Relaxed surfaces of CdMgTe2 (I-42d)

Miller indices refer to the conventional cell with roughly a = 6.5 Å, c = 13.0 Å. A slab's termination, or an adsorbate's site, needn't be the most stable one. Unless it was free, the lattice is the bulk crystal's, which may come from another functional.

A (103) slab (12 Cd, 12 Mg and 24 Te atoms), relaxed in r2SCAN+rVV10 with the first 18 atoms held:
48
Lattice="12.1161 0 0 3.4565 12.4728 0 0 0 25.1689" pbc="T T F"
Mg 0.892 3.111 10.786
Mg 2.62 9.347 10.786
Te 3.478 4.033 11.236
Te 5.207 10.269 11.236
Mg 5.221 1.911 11.685
Mg 6.95 8.147 11.685
Te 7.788 2.878 12.156
Te 9.516 9.115 12.156
Cd 9.551 0.711 12.584
Cd 11.28 6.947 12.584
Te 12.159 1.707 13.034
Te 13.887 7.943 13.034
Cd 3.493 5.747 13.484
Cd 5.221 11.984 13.484
Te 4.393 0.461 13.912
Te 6.121 6.698 13.912
Mg 7.823 4.547 14.383
Mg 9.551 10.784 14.383
Te 10.716 9.52 7.357
Te 8.653 2.342 7.535
Mg 11.206 12.264 8.167
Te 1.095 1.794 8.357
Te 2.687 7.923 8.421
Mg 12.125 7.5 8.682
Mg 10.667 1.074 8.789
Te 5.196 0.412 9.323
Te 7.075 6.641 9.328
Cd 4.393 6.085 9.549
Cd 5.948 12.242 9.483
Cd 8.502 4.228 9.711
Cd 9.526 10.227 9.694
Te 11.234 5.31 10.224
Te 13.012 11.526 10.331
Te 10.369 5.56 14.829
Te 12.284 11.714 14.913
Mg 12.27 3.585 15.361
Mg 13.992 9.249 15.502
Mg 11.465 0.197 15.639
Cd 4.465 2.693 15.587
Cd 6.652 8.743 15.64
Te 4.412 10.496 15.773
Te 2.615 4.653 15.918
Cd 8.774 1.656 16.532
Cd 10.874 7.73 16.599
Te 6.827 3.495 16.768
Te 8.873 9.686 16.817
Te 11.323 2.085 17.505
Te 13.214 8.164 17.787
